Relaxed structures from a DFT study of the reaction SiH2(g) + H* → SiH3* (insertion in a surface bond) at a surface Si atom on H-covered Si(001)-2×1

They can include metastable forms and reference structures, such as a clean host or a free molecule. Learned potentials proposed many of the starting structures, and made any amorphous part.

A slab (H50Si113), relaxed in r2SCAN+rVV10 with the first 64 atoms held:
163
Lattice="15.3748 0 0 0 15.3748 0 0 0 27.5" pbc="T T F"
H 1.922 0.789 6
H 5.766 0.789 6
H 9.609 0.789 6
H 13.453 0.789 6
H 1.922 3.055 6
H 5.766 3.055 6
H 9.609 3.055 6
H 13.453 3.055 6
H 1.922 4.633 6
H 5.766 4.633 6
H 9.609 4.633 6
H 13.453 4.633 6
H 1.922 6.899 6
H 5.766 6.899 6
H 9.609 6.899 6
H 13.453 6.899 6
H 1.922 8.476 6
H 5.766 8.476 6
H 9.609 8.476 6
H 13.453 8.476 6
H 1.922 10.742 6
H 5.766 10.742 6
H 9.609 10.742 6
H 13.453 10.742 6
H 1.922 12.32 6
H 5.766 12.32 6
H 9.609 12.32 6
H 13.453 12.32 6
H 1.922 14.586 6
H 5.766 14.586 6
H 9.609 14.586 6
H 13.453 14.586 6
Si 1.922 1.922 6.968
Si 5.766 1.922 6.968
Si 9.609 1.922 6.968
Si 13.453 1.922 6.968
Si 1.922 5.766 6.968
Si 5.766 5.766 6.968
Si 9.609 5.766 6.968
Si 13.453 5.766 6.968
Si 1.922 9.609 6.968
Si 5.766 9.609 6.968
Si 9.609 9.609 6.968
Si 13.453 9.609 6.968
Si 1.922 13.453 6.968
Si 5.766 13.453 6.968
Si 9.609 13.453 6.968
Si 13.453 13.453 6.968
Si 0 1.922 8.327
Si 3.844 1.922 8.327
Si 7.687 1.922 8.327
Si 11.531 1.922 8.327
Si 0 5.766 8.327
Si 3.844 5.766 8.327
Si 7.687 5.766 8.327
Si 11.531 5.766 8.327
Si 0 9.609 8.327
Si 3.844 9.609 8.327
Si 7.687 9.609 8.327
Si 11.531 9.609 8.327
Si 0 13.453 8.327
Si 3.844 13.453 8.327
Si 7.687 13.453 8.327
Si 11.531 13.453 8.327
Si 3.876 0 9.684
Si 7.654 0 9.684
Si 11.564 0 9.684
Si 15.341 0 9.684
Si 3.876 3.844 9.684
Si 7.655 3.844 9.684
Si 11.565 3.843 9.683
Si 15.342 3.844 9.685
Si 3.876 7.687 9.684
Si 7.654 7.687 9.684
Si 11.565 7.687 9.683
Si 15.342 7.687 9.685
Si 3.876 11.531 9.684
Si 7.655 11.531 9.684
Si 11.566 11.532 9.683
Si 15.342 11.531 9.685
Si 1.922 0 10.958
Si 9.609 0 10.958
Si 1.922 3.844 10.959
Si 9.61 3.842 10.956
Si 1.922 7.687 10.959
Si 9.61 7.687 10.956
Si 1.922 11.531 10.959
Si 9.611 11.533 10.955
Si 5.765 0 11.126
Si 13.453 0 11.126
Si 5.765 3.843 11.126
Si 13.452 3.844 11.127
Si 5.765 7.687 11.125
Si 13.453 7.687 11.127
Si 5.766 11.531 11.126
Si 13.453 11.53 11.127
Si 1.921 1.922 12.274
Si 9.609 1.922 12.274
Si 1.922 5.766 12.275
Si 9.61 5.764 12.27
Si 1.923 9.609 12.276
Si 9.612 9.611 12.268
Si 1.922 13.453 12.274
Si 9.609 13.453 12.274
Si 5.765 1.922 12.527
Si 13.452 1.922 12.528
Si 5.764 5.766 12.526
Si 13.451 5.767 12.53
Si 5.765 9.609 12.526
Si 13.452 9.608 12.53
Si 5.765 13.453 12.527
Si 13.452 13.453 12.528
Si 0.109 1.922 13.768
Si 3.734 1.922 13.768
Si 7.796 1.922 13.767
Si 11.421 1.922 13.768
Si 0.109 5.766 13.769
Si 3.735 5.766 13.769
Si 7.799 5.768 13.76
Si 11.418 5.766 13.769
Si 0.109 9.609 13.769
Si 3.736 9.609 13.77
Si 7.801 9.607 13.756
Si 11.418 9.608 13.768
Si 0.109 13.453 13.768
Si 3.734 13.453 13.768
Si 7.796 13.452 13.767
Si 11.421 13.453 13.768
Si 0.717 0 14.987
Si 3.126 0 14.987
Si 8.404 0 14.987
Si 10.813 0 14.987
Si 0.718 3.843 14.988
Si 3.126 3.843 14.988
Si 8.402 3.847 14.985
Si 10.811 3.844 14.987
Si 0.718 7.687 14.988
Si 3.127 7.687 14.99
Si 8.385 7.689 14.998
Si 10.798 7.687 14.988
Si 0.718 11.531 14.988
Si 3.127 11.531 14.989
Si 8.403 11.527 14.984
Si 10.811 11.531 14.987
H 0.182 0 16.381
H 3.661 0 16.381
H 7.869 0 16.381
H 11.348 0.001 16.381
H 0.182 3.843 16.381
H 3.662 3.844 16.382
H 7.868 3.846 16.379
H 11.345 3.844 16.381
H 0.183 7.687 16.382
H 3.662 7.687 16.384
H 11.331 7.688 16.382
H 0.182 11.531 16.381
H 3.662 11.532 16.382
H 7.868 11.524 16.378
H 11.345 11.53 16.381
Si 7.44 7.714 17.148
H 6.526 8.878 17.281
H 6.654 6.474 17.378
H 8.489 7.812 18.194

A slab (H50Si113), relaxed in r2SCAN+rVV10 with the first 64 atoms held:
163
Lattice="15.3748 0 0 0 15.3748 0 0 0 27.5" pbc="T T F"
H 1.922 0.789 6
H 5.766 0.789 6
H 9.609 0.789 6
H 13.453 0.789 6
H 1.922 3.055 6
H 5.766 3.055 6
H 9.609 3.055 6
H 13.453 3.055 6
H 1.922 4.633 6
H 5.766 4.633 6
H 9.609 4.633 6
H 13.453 4.633 6
H 1.922 6.899 6
H 5.766 6.899 6
H 9.609 6.899 6
H 13.453 6.899 6
H 1.922 8.476 6
H 5.766 8.476 6
H 9.609 8.476 6
H 13.453 8.476 6
H 1.922 10.742 6
H 5.766 10.742 6
H 9.609 10.742 6
H 13.453 10.742 6
H 1.922 12.32 6
H 5.766 12.32 6
H 9.609 12.32 6
H 13.453 12.32 6
H 1.922 14.586 6
H 5.766 14.586 6
H 9.609 14.586 6
H 13.453 14.586 6
Si 1.922 1.922 6.968
Si 5.766 1.922 6.968
Si 9.609 1.922 6.968
Si 13.453 1.922 6.968
Si 1.922 5.766 6.968
Si 5.766 5.766 6.968
Si 9.609 5.766 6.968
Si 13.453 5.766 6.968
Si 1.922 9.609 6.968
Si 5.766 9.609 6.968
Si 9.609 9.609 6.968
Si 13.453 9.609 6.968
Si 1.922 13.453 6.968
Si 5.766 13.453 6.968
Si 9.609 13.453 6.968
Si 13.453 13.453 6.968
Si 0 1.922 8.327
Si 3.844 1.922 8.327
Si 7.687 1.922 8.327
Si 11.531 1.922 8.327
Si 0 5.766 8.327
Si 3.844 5.766 8.327
Si 7.687 5.766 8.327
Si 11.531 5.766 8.327
Si 0 9.609 8.327
Si 3.844 9.609 8.327
Si 7.687 9.609 8.327
Si 11.531 9.609 8.327
Si 0 13.453 8.327
Si 3.844 13.453 8.327
Si 7.687 13.453 8.327
Si 11.531 13.453 8.327
Si 3.876 0 9.684
Si 7.654 0 9.684
Si 11.564 0 9.684
Si 15.342 0 9.684
Si 3.877 3.844 9.684
Si 7.654 3.844 9.684
Si 11.564 3.843 9.683
Si 15.342 3.844 9.684
Si 3.876 7.687 9.684
Si 7.654 7.687 9.684
Si 11.563 7.687 9.684
Si 15.342 7.687 9.684
Si 3.877 11.531 9.684
Si 7.654 11.531 9.684
Si 11.565 11.532 9.683
Si 15.343 11.531 9.684
Si 1.922 0 10.958
Si 9.609 0.001 10.958
Si 1.922 3.844 10.958
Si 9.609 3.843 10.957
Si 1.922 7.687 10.959
Si 9.609 7.687 10.958
Si 1.923 11.531 10.959
Si 9.611 11.534 10.955
Si 5.765 0 11.125
Si 13.452 0 11.127
Si 5.765 3.845 11.127
Si 13.453 3.843 11.125
Si 5.765 7.687 11.126
Si 13.452 7.687 11.126
Si 5.766 11.53 11.127
Si 13.453 11.532 11.125
Si 1.922 1.922 12.274
Si 9.609 1.922 12.273
Si 1.922 5.765 12.274
Si 9.608 5.764 12.273
Si 1.923 9.609 12.275
Si 9.612 9.612 12.269
Si 1.922 13.453 12.274
Si 9.61 13.453 12.273
Si 5.765 1.922 12.527
Si 13.452 1.922 12.528
Si 5.764 5.767 12.529
Si 13.452 5.764 12.525
Si 5.765 9.608 12.529
Si 13.453 9.611 12.526
Si 5.765 13.453 12.527
Si 13.452 13.453 12.528
Si 0.109 1.922 13.768
Si 3.734 1.922 13.768
Si 7.796 1.922 13.766
Si 11.421 1.922 13.768
Si 0.107 5.764 13.766
Si 3.733 5.766 13.77
Si 7.797 5.767 13.767
Si 11.421 5.762 13.766
Si 0.108 9.61 13.766
Si 3.734 9.608 13.771
Si 7.801 9.609 13.761
Si 11.421 9.612 13.765
Si 0.109 13.453 13.768
Si 3.734 13.453 13.768
Si 7.796 13.453 13.765
Si 11.421 13.452 13.769
Si 0.717 0 14.987
Si 3.126 0 14.987
Si 8.404 0 14.986
Si 10.812 0 14.987
Si 0.717 3.844 14.987
Si 3.125 3.843 14.988
Si 8.402 3.843 14.988
Si 10.811 3.844 14.989
Si 0.711 7.687 14.984
Si 3.118 7.687 14.989
Si 8.404 7.689 14.993
Si 10.813 7.687 14.979
Si 0.718 11.531 14.987
Si 3.126 11.531 14.989
Si 8.402 11.531 14.985
Si 10.81 11.531 14.989
H 0.182 0 16.381
H 3.661 0 16.381
H 7.868 0 16.379
H 11.347 0.001 16.381
H 0.181 3.844 16.381
H 3.66 3.844 16.382
H 7.865 3.836 16.381
H 11.346 3.845 16.382
H 0.176 7.687 16.378
H 3.639 7.685 16.387
H 11.344 7.688 16.375
H 0.181 11.53 16.381
H 3.662 11.532 16.382
H 7.863 11.535 16.377
H 11.346 11.529 16.382
Si 7.605 7.747 17.186
H 6.127 7.908 17.193
H 7.952 6.494 17.906
H 8.212 8.894 17.91

A slab (H50Si113), relaxed in r2SCAN+rVV10 with the first 64 atoms held:
163
Lattice="15.3748 0 0 0 15.3748 0 0 0 27.5" pbc="T T F"
H 1.922 0.789 6
H 5.766 0.789 6
H 9.609 0.789 6
H 13.453 0.789 6
H 1.922 3.055 6
H 5.766 3.055 6
H 9.609 3.055 6
H 13.453 3.055 6
H 1.922 4.633 6
H 5.766 4.633 6
H 9.609 4.633 6
H 13.453 4.633 6
H 1.922 6.899 6
H 5.766 6.899 6
H 9.609 6.899 6
H 13.453 6.899 6
H 1.922 8.476 6
H 5.766 8.476 6
H 9.609 8.476 6
H 13.453 8.476 6
H 1.922 10.742 6
H 5.766 10.742 6
H 9.609 10.742 6
H 13.453 10.742 6
H 1.922 12.32 6
H 5.766 12.32 6
H 9.609 12.32 6
H 13.453 12.32 6
H 1.922 14.586 6
H 5.766 14.586 6
H 9.609 14.586 6
H 13.453 14.586 6
Si 1.922 1.922 6.968
Si 5.766 1.922 6.968
Si 9.609 1.922 6.968
Si 13.453 1.922 6.968
Si 1.922 5.766 6.968
Si 5.766 5.766 6.968
Si 9.609 5.766 6.968
Si 13.453 5.766 6.968
Si 1.922 9.609 6.968
Si 5.766 9.609 6.968
Si 9.609 9.609 6.968
Si 13.453 9.609 6.968
Si 1.922 13.453 6.968
Si 5.766 13.453 6.968
Si 9.609 13.453 6.968
Si 13.453 13.453 6.968
Si 0 1.922 8.327
Si 3.844 1.922 8.327
Si 7.687 1.922 8.327
Si 11.531 1.922 8.327
Si 0 5.766 8.327
Si 3.844 5.766 8.327
Si 7.687 5.766 8.327
Si 11.531 5.766 8.327
Si 0 9.609 8.327
Si 3.844 9.609 8.327
Si 7.687 9.609 8.327
Si 11.531 9.609 8.327
Si 0 13.453 8.327
Si 3.844 13.453 8.327
Si 7.687 13.453 8.327
Si 11.531 13.453 8.327
Si 3.876 0 9.684
Si 7.654 0 9.684
Si 11.564 0 9.684
Si 15.342 0 9.684
Si 3.877 3.844 9.684
Si 7.654 3.844 9.684
Si 11.565 3.843 9.683
Si 15.342 3.844 9.684
Si 3.876 7.687 9.684
Si 7.654 7.687 9.684
Si 11.563 7.687 9.684
Si 15.342 7.687 9.684
Si 3.877 11.531 9.684
Si 7.654 11.531 9.684
Si 11.565 11.532 9.683
Si 15.342 11.531 9.684
Si 1.922 0 10.958
Si 9.609 0 10.958
Si 1.922 3.844 10.958
Si 9.61 3.842 10.956
Si 1.922 7.687 10.959
Si 9.609 7.687 10.959
Si 1.922 11.531 10.958
Si 9.61 11.533 10.956
Si 5.765 0 11.125
Si 13.452 0 11.126
Si 5.766 3.845 11.127
Si 13.453 3.843 11.125
Si 5.765 7.687 11.126
Si 13.452 7.687 11.126
Si 5.766 11.53 11.127
Si 13.453 11.532 11.125
Si 1.922 1.922 12.274
Si 9.609 1.922 12.273
Si 1.922 5.766 12.275
Si 9.61 5.763 12.271
Si 1.922 9.609 12.275
Si 9.61 9.612 12.271
Si 1.922 13.453 12.274
Si 9.609 13.453 12.273
Si 5.765 1.922 12.527
Si 13.452 1.922 12.528
Si 5.765 5.767 12.529
Si 13.452 5.764 12.526
Si 5.765 9.608 12.529
Si 13.452 9.611 12.526
Si 5.765 13.453 12.527
Si 13.452 13.453 12.528
Si 0.109 1.922 13.768
Si 3.734 1.922 13.768
Si 7.796 1.922 13.766
Si 11.421 1.922 13.768
Si 0.107 5.764 13.766
Si 3.734 5.767 13.771
Si 7.799 5.766 13.765
Si 11.421 5.762 13.766
Si 0.107 9.61 13.766
Si 3.734 9.608 13.771
Si 7.799 9.608 13.764
Si 11.421 9.612 13.765
Si 0.109 13.453 13.768
Si 3.734 13.453 13.768
Si 7.796 13.453 13.766
Si 11.421 13.453 13.768
Si 0.717 0 14.987
Si 3.126 0 14.987
Si 8.404 0 14.986
Si 10.812 0 14.987
Si 0.717 3.844 14.987
Si 3.125 3.844 14.988
Si 8.402 3.843 14.987
Si 10.811 3.844 14.989
Si 0.711 7.687 14.984
Si 3.118 7.687 14.989
Si 8.404 7.687 14.994
Si 10.812 7.687 14.979
Si 0.717 11.531 14.987
Si 3.126 11.531 14.988
Si 8.402 11.531 14.987
Si 10.811 11.531 14.989
H 0.182 0 16.381
H 3.661 0 16.381
H 7.868 0 16.379
H 11.347 0 16.381
H 0.181 3.844 16.381
H 3.66 3.843 16.382
H 7.864 3.838 16.379
H 11.346 3.845 16.383
H 0.175 7.687 16.378
H 3.638 7.688 16.387
H 11.345 7.688 16.375
H 0.181 11.53 16.381
H 3.661 11.532 16.382
H 7.864 11.536 16.379
H 11.346 11.53 16.382
H 6.123 7.688 17.205
Si 7.61 7.69 17.19
H 8.096 6.485 17.911
H 8.093 8.9 17.905
